Relaxed structures from a DFT study of Mo(CH3C(CH2)(CH3)N)((CH3)3CN) adsorbed on Si-terminated hexagonal MoSi2(10-11)

They can include metastable forms and reference structures, such as a clean host or a free molecule. Learned potentials proposed many of the starting structures, and made any amorphous part.

A slab (C8H17Mo31N2Si70), relaxed in rev-vdW-DF2 with the first 45 atoms held:
128
Lattice="13.8718 0 0 -5.2924 12.8226 0 0 0 25" pbc="T T F"
Si 7.802 1.327 6.018
Si 2.546 1.763 6
Si 3.97 3.891 6.018
Si -1.287 4.328 6
Si 0.137 6.456 6.018
Si 8.752 6.892 6
Si -3.696 9.02 6.018
Si 4.919 9.457 6
Si 6.343 11.585 6.018
Si 1.086 12.021 6
Si 11.927 1.24 6.596
Si 8.094 3.804 6.596
Si 4.261 6.369 6.596
Si 0.429 8.933 6.596
Si -3.404 11.498 6.596
Si 5.538 2.025 7.139
Mo 0.258 2.458 7.148
Si 1.705 4.59 7.139
Mo 10.297 5.023 7.148
Si -2.128 7.154 7.139
Mo 6.464 7.587 7.148
Si 7.911 9.719 7.139
Mo 2.631 10.152 7.148
Si 4.079 12.283 7.139
Mo -1.202 12.716 7.148
Mo 9.633 1.958 7.717
Mo 5.8 4.523 7.717
Mo 1.968 7.087 7.717
Mo -1.865 9.652 7.717
Mo 8.174 12.216 7.717
Mo 7.054 0.176 8.287
Si 1.803 0.589 8.296
Mo 3.221 2.74 8.287
Si 11.842 3.153 8.296
Mo -0.612 5.305 8.287
Si 8.009 5.718 8.296
Mo 9.427 7.869 8.287
Si 4.176 8.282 8.296
Mo 5.594 10.434 8.287
Si 0.343 10.847 8.296
Si 11.172 0.112 8.839
Si 7.34 2.676 8.839
Si 3.507 5.241 8.839
Si -0.326 7.805 8.839
Si -4.159 10.37 8.839
Si 4.659 0.875 9.425
Si 13.307 1.325 9.379
Si 0.865 3.437 9.418
Si 9.478 3.888 9.373
Si 10.885 6.016 9.43
Si 5.638 6.443 9.383
Si 7.054 8.564 9.428
Si 1.809 9.014 9.378
Si 3.233 11.128 9.421
Si -2.017 11.582 9.398
Si 8.811 0.764 10.056
Si 4.959 3.338 10.102
Si 1.139 5.916 10.058
Si -2.701 8.473 10.075
Si 7.336 11.037 10.082
Mo 11.018 1.958 10.521
Si -1.408 4.147 10.531
Mo 7.179 4.493 10.501
Mo 3.349 7.073 10.496
Mo -0.494 9.694 10.503
Mo -4.317 12.222 10.48
Si 2.421 1.541 10.598
Si 8.601 6.674 10.592
Si 4.778 9.237 10.582
Si 0.998 11.77 10.593
Mo 6.504 1.442 11.108
Mo 2.7 4.045 11.163
Mo -1.121 6.63 11.171
Mo 8.892 9.178 11.185
Mo 5.073 11.745 11.191
Mo 0.076 2.229 11.617
Mo 10.119 4.8 11.61
Mo 6.28 7.327 11.616
Mo 2.446 9.879 11.613
Si 8.707 2.688 11.744
Mo -1.412 12.5 11.727
Si 12.584 0.126 11.833
Si 1.115 7.751 11.843
Si -2.774 10.368 11.79
Si 4.954 5.19 11.908
Si 0.393 4.721 12.219
Si 10.396 7.258 12.241
Si 6.553 9.796 12.242
Si 4.046 2.21 12.365
Si 2.831 12.25 12.449
Si 10.176 0.98 12.72
Si 11.828 3.197 12.723
Si 1.591 0.391 12.809
Si 7.856 5.52 12.839
Si 4.05 8.071 12.84
Si -1.276 8.632 12.817
Si 8.774 11.235 12.82
Si 2.644 6.073 12.862
Si 0.372 10.34 12.92
Si 6.462 3.482 13.014
Mo 5.976 0.845 13.414
N -0.37 11.833 13.662
N 7.743 0.171 14.027
C 9.944 1.219 14.599
H 4.558 11.304 14.598
H 9.699 2.284 14.749
H -2.988 11.482 14.804
H -2.094 9.951 14.979
C 8.766 0.317 15.097
H 3.474 0.875 15.122
C -0.838 11.737 15.12
H 10.857 0.998 15.175
C -2.156 10.993 15.324
C 4.041 11.756 15.46
H 5.207 0.955 15.622
H 0.306 9.947 15.624
C 4.275 0.344 15.656
H 1.236 11.464 15.74
H 3.247 11.066 15.775
C 0.255 11.008 15.916
H 7.678 1.946 16.041
C 8.137 0.986 16.324
H 4.766 11.855 16.282
H -2.388 10.977 16.401
H 4.004 0.311 16.724
H 7.369 0.344 16.781
H 0.032 11.046 16.993
H 8.909 1.183 17.083

A slab (C8H17Mo31N2Si70), relaxed in rev-vdW-DF2 with the first 45 atoms held:
128
Lattice="13.8718 0 0 -5.2924 12.8226 0 0 0 25" pbc="T T F"
Si 7.802 1.327 6.018
Si 2.546 1.763 6
Si 3.97 3.891 6.018
Si -1.287 4.328 6
Si 0.137 6.456 6.018
Si 8.752 6.892 6
Si -3.696 9.02 6.018
Si 4.919 9.457 6
Si 6.343 11.585 6.018
Si 1.086 12.021 6
Si 11.927 1.24 6.596
Si 8.094 3.804 6.596
Si 4.261 6.369 6.596
Si 0.429 8.933 6.596
Si -3.404 11.498 6.596
Si 5.538 2.025 7.139
Mo 0.258 2.458 7.148
Si 1.705 4.59 7.139
Mo 10.297 5.023 7.148
Si -2.128 7.154 7.139
Mo 6.464 7.587 7.148
Si 7.911 9.719 7.139
Mo 2.631 10.152 7.148
Si 4.079 12.283 7.139
Mo -1.202 12.716 7.148
Mo 9.633 1.958 7.717
Mo 5.8 4.523 7.717
Mo 1.968 7.087 7.717
Mo -1.865 9.652 7.717
Mo 8.174 12.216 7.717
Mo 7.054 0.176 8.287
Si 1.803 0.589 8.296
Mo 3.221 2.74 8.287
Si 11.842 3.153 8.296
Mo -0.612 5.305 8.287
Si 8.009 5.718 8.296
Mo 9.427 7.869 8.287
Si 4.176 8.282 8.296
Mo 5.594 10.434 8.287
Si 0.343 10.847 8.296
Si 11.172 0.112 8.839
Si 7.34 2.676 8.839
Si 3.507 5.241 8.839
Si -0.326 7.805 8.839
Si -4.159 10.37 8.839
Si 1.832 9.054 9.339
Si 4.686 0.866 9.425
Si 13.307 1.315 9.389
Si 0.853 3.393 9.431
Si 9.482 3.876 9.382
Si 10.851 5.987 9.396
Si 5.631 6.463 9.383
Si 7.075 8.57 9.422
Si 3.25 11.152 9.413
Si -2.02 11.594 9.374
Si 4.984 3.337 10.035
Si 1.153 5.806 10.039
Si 8.806 0.797 10.089
Si -2.702 8.464 10.079
Si 7.341 11.042 10.091
Mo 11.017 1.96 10.474
Mo 7.193 4.532 10.481
Mo 3.3 7.127 10.549
Mo -0.478 9.656 10.504
Mo -4.316 12.219 10.485
Si 2.411 1.562 10.604
Si -1.406 4.088 10.615
Si 8.627 6.687 10.609
Si 4.787 9.251 10.6
Si 0.993 11.808 10.679
Mo -1.218 6.561 11.041
Mo 6.535 1.513 11.095
Mo 2.739 4.06 11.15
Mo 8.929 9.195 11.221
Mo 5.072 11.74 11.19
Si 0.934 7.782 11.387
Mo 0.08 2.236 11.627
Mo 10.115 4.777 11.616
Mo 6.29 7.34 11.629
Mo -1.382 12.47 11.647
Mo 2.479 9.888 11.657
Si -2.793 10.43 11.747
Si 12.591 0.143 11.839
Si 4.997 5.188 11.783
Si 8.712 2.701 11.865
Si 4.252 2.138 12.225
Si 10.456 7.263 12.248
Si 6.578 9.83 12.249
Si 0.463 4.747 12.325
Si 2.806 12.402 12.326
Si 1.671 0.425 12.841
Si 10.291 1.019 12.814
Si 11.724 2.953 12.82
Si 7.899 5.475 12.837
Si 6.4 3.519 12.853
Si -0.936 8.29 12.927
Si -0.138 10.545 12.912
Si 8.812 11.283 12.857
Si 4.245 7.758 12.992
Si 2.84 5.593 13.076
Mo 1.872 7.967 13.499
N 1.536 10.114 13.598
N 1.174 5.839 13.753
H 6.415 0.083 14.078
C 2.126 12.453 14.13
H 4.169 10.63 14.379
C 2.043 11.027 14.7
H 8.039 0.281 14.767
H -1.115 4.716 14.797
H -1.18 6.48 15.025
H 1.136 3.476 15.141
C 0.825 5.629 15.208
C 3.424 10.586 15.187
C -0.693 5.556 15.371
H 2.577 4.398 15.648
H 0.891 7.793 15.565
H 3.403 9.555 15.575
H 0.042 11.286 15.552
C 1.478 4.344 15.727
H 2.459 6.917 15.945
C 1.051 10.979 15.873
C 1.358 6.855 15.965
H 3.753 11.252 15.999
H 0.987 9.964 16.295
H -0.947 5.404 16.431
H 1.377 11.661 16.671
H 1.214 4.176 16.783
H 1.048 6.842 17.022

A slab (C8H17Mo31N2Si70), relaxed in rev-vdW-DF2 with the first 45 atoms held:
128
Lattice="13.8718 0 0 -5.2924 12.8226 0 0 0 25" pbc="T T F"
Si 7.802 1.327 6.018
Si 2.546 1.763 6
Si 3.97 3.891 6.018
Si -1.287 4.328 6
Si 0.137 6.456 6.018
Si 8.752 6.892 6
Si -3.696 9.02 6.018
Si 4.919 9.457 6
Si 6.343 11.585 6.018
Si 1.086 12.021 6
Si 11.927 1.24 6.596
Si 8.094 3.804 6.596
Si 4.261 6.369 6.596
Si 0.429 8.933 6.596
Si -3.404 11.498 6.596
Si 5.538 2.025 7.139
Mo 0.258 2.458 7.148
Si 1.705 4.59 7.139
Mo 10.297 5.023 7.148
Si -2.128 7.154 7.139
Mo 6.464 7.587 7.148
Si 7.911 9.719 7.139
Mo 2.631 10.152 7.148
Si 4.079 12.283 7.139
Mo -1.202 12.716 7.148
Mo 9.633 1.958 7.717
Mo 5.8 4.523 7.717
Mo 1.968 7.087 7.717
Mo -1.865 9.652 7.717
Mo 8.174 12.216 7.717
Mo 7.054 0.176 8.287
Si 1.803 0.589 8.296
Mo 3.221 2.74 8.287
Si 11.842 3.153 8.296
Mo -0.612 5.305 8.287
Si 8.009 5.718 8.296
Mo 9.427 7.869 8.287
Si 4.176 8.282 8.296
Mo 5.594 10.434 8.287
Si 0.343 10.847 8.296
Si 11.172 0.112 8.839
Si 7.34 2.676 8.839
Si 3.507 5.241 8.839
Si -0.326 7.805 8.839
Si -4.159 10.37 8.839
Si 4.695 0.873 9.42
Si 13.31 1.325 9.38
Si 0.87 3.449 9.415
Si 9.472 3.889 9.377
Si 10.879 6.015 9.423
Si 5.64 6.451 9.373
Si 7.05 8.564 9.434
Si 1.816 9.012 9.379
Si 3.218 11.122 9.42
Si -2.026 11.581 9.375
Si 8.803 0.775 10.054
Si 4.964 3.341 10.084
Si 1.137 5.921 10.074
Si -2.688 8.474 10.061
Si 7.339 11.021 10.089
Si 2.424 1.574 10.54
Si -1.411 4.152 10.511
Mo 7.171 4.515 10.481
Mo 3.347 7.09 10.484
Mo -0.474 9.647 10.477
Mo 11.03 1.951 10.564
Si 8.595 6.673 10.582
Si 4.817 9.244 10.614
Si 0.942 11.808 10.571
Mo -4.304 12.221 10.58
Mo 8.925 9.143 11.139
Mo 5.072 11.731 11.109
Mo 6.528 1.475 11.171
Mo 2.7 4.058 11.177
Mo -1.134 6.626 11.178
Mo 0.117 2.251 11.58
Mo 10.119 4.796 11.608
Mo 6.262 7.329 11.607
Mo 2.451 9.897 11.615
Mo -1.379 12.481 11.6
Si 12.588 0.165 11.847
Si 8.705 2.744 11.839
Si 4.902 5.249 11.823
Si 1.072 7.822 11.838
Si -2.709 10.339 11.793
Si 4.181 2.104 12.245
Si 0.375 4.722 12.217
Si 10.401 7.26 12.218
Si 2.706 12.341 12.209
Si 6.534 9.748 12.437
Si 10.046 0.847 12.708
Si 11.888 3.258 12.734
Si 8.695 11.05 12.699
Si 1.775 0.576 12.815
Si 6.407 3.547 12.847
Si 7.87 5.516 12.831
Si 2.595 6.132 12.848
Si 4.052 8.069 12.829
Si -1.212 8.669 12.846
Si 0.208 10.643 12.826
Mo 6.591 11.786 13.899
N 10.591 0.433 14.286
N 8.453 11.481 14.386
H -2.77 10.754 14.546
C 1.459 0.471 14.731
H 0.75 1.292 14.93
H 8.214 1.62 15.052
H 2.729 12.668 15.125
H 2.415 0.729 15.218
C -4.399 11.984 15.329
C -3.307 10.922 15.491
C 10.026 0.555 15.644
C 8.501 0.712 15.606
H 10.396 2.692 15.767
H -3.744 9.966 15.816
H 4.558 11.219 15.943
H -2.57 11.249 16.24
C 10.65 1.78 16.328
H 6.188 11.88 16.346
H 11.746 1.699 16.359
C 5.095 12.076 16.38
H 13.35 0.216 16.612
H 8.109 0.799 16.631
C -5.03 12.273 16.695
H 8.41 11.356 17.126
H 10.272 1.885 17.356
H 4.841 12.127 17.45
H -4.266 12.652 17.389

A slab (C8H17Mo31N2Si70), relaxed in rev-vdW-DF2 with the first 45 atoms held:
128
Lattice="13.8718 0 0 -5.2924 12.8226 0 0 0 25" pbc="T T F"
Si 7.802 1.327 6.018
Si 2.546 1.763 6
Si 3.97 3.891 6.018
Si -1.287 4.328 6
Si 0.137 6.456 6.018
Si 8.752 6.892 6
Si -3.696 9.02 6.018
Si 4.919 9.457 6
Si 6.343 11.585 6.018
Si 1.086 12.021 6
Si 11.927 1.24 6.596
Si 8.094 3.804 6.596
Si 4.261 6.369 6.596
Si 0.429 8.933 6.596
Si -3.404 11.498 6.596
Si 5.538 2.025 7.139
Mo 0.258 2.458 7.148
Si 1.705 4.59 7.139
Mo 10.297 5.023 7.148
Si -2.128 7.154 7.139
Mo 6.464 7.587 7.148
Si 7.911 9.719 7.139
Mo 2.631 10.152 7.148
Si 4.079 12.283 7.139
Mo -1.202 12.716 7.148
Mo 9.633 1.958 7.717
Mo 5.8 4.523 7.717
Mo 1.968 7.087 7.717
Mo -1.865 9.652 7.717
Mo 8.174 12.216 7.717
Mo 7.054 0.176 8.287
Si 1.803 0.589 8.296
Mo 3.221 2.74 8.287
Si 11.842 3.153 8.296
Mo -0.612 5.305 8.287
Si 8.009 5.718 8.296
Mo 9.427 7.869 8.287
Si 4.176 8.282 8.296
Mo 5.594 10.434 8.287
Si 0.343 10.847 8.296
Si 11.172 0.112 8.839
Si 7.34 2.676 8.839
Si 3.507 5.241 8.839
Si -0.326 7.805 8.839
Si -4.159 10.37 8.839
Si 4.676 0.862 9.432
Si 13.311 1.321 9.38
Si 0.836 3.433 9.418
Si 9.477 3.887 9.379
Si 10.906 5.998 9.421
Si 5.648 6.462 9.361
Si 7.07 8.578 9.423
Si 1.8 9.017 9.376
Si 3.213 11.14 9.427
Si -2.024 11.576 9.379
Si 8.802 0.783 10.075
Si 4.973 3.305 10.063
Si 1.127 5.906 10.082
Si -2.699 8.47 10.087
Si 7.337 11.045 10.084
Mo 11.02 1.956 10.476
Mo 3.35 7.068 10.517
Mo -0.493 9.651 10.476
Mo -4.322 12.218 10.481
Si 2.43 1.552 10.611
Si -1.417 4.117 10.599
Mo 7.192 4.53 10.566
Si 8.63 6.702 10.55
Si 4.779 9.264 10.553
Si 0.931 11.808 10.587
Mo 2.691 4.046 11.096
Mo 6.546 1.468 11.166
Mo -1.126 6.614 11.193
Mo 8.908 9.186 11.182
Mo 5.062 11.744 11.182
Mo 0.075 2.21 11.614
Mo 10.125 4.792 11.605
Mo 6.303 7.359 11.586
Mo 2.439 9.907 11.613
Mo -1.403 12.47 11.612
Si 4.901 5.253 11.694
Si 12.563 0.135 11.839
Si 8.779 2.666 11.819
Si -2.763 10.389 11.826
Si 1.102 7.8 11.875
Si 0.401 4.688 12.238
Si 10.389 7.236 12.248
Si 6.565 9.825 12.224
Si 2.728 12.378 12.231
Si 4.161 2.094 12.396
Si 6.308 3.423 12.726
Si 1.679 0.374 12.821
Si 10.28 0.98 12.845
Si 11.708 2.953 12.824
Si 7.984 5.682 12.837
Si 4.099 8.207 12.76
Si -1.22 8.67 12.826
Si 0.198 10.657 12.829
Si 8.788 11.271 12.843
Si 2.619 5.943 12.871
Mo 4.006 4.025 13.969
N 5.955 3.949 14.353
H 8.521 3.005 14.707
C 7.651 5.618 14.761
H 7.035 6.512 14.949
H 0.443 2.532 14.955
H 8.63 5.775 15.245
N 2.923 3.569 15.277
C 6.944 4.374 15.358
H 0.319 4.223 15.507
C 7.945 3.242 15.615
H 2.298 1.032 15.833
C 0.579 3.199 15.818
H 7.417 2.332 15.938
C 2.029 3.141 16.322
H 8.66 3.534 16.399
H 5.45 5.51 16.462
H -0.112 2.889 16.616
C 2.409 1.698 16.701
C 6.219 4.745 16.654
H 3.452 1.651 17.046
H 5.727 3.858 17.081
H 1.985 5.119 17.236
H 6.931 5.143 17.392
H 1.751 1.339 17.506
C 2.219 4.084 17.523
H 3.255 4.047 17.886
H 1.547 3.786 18.342
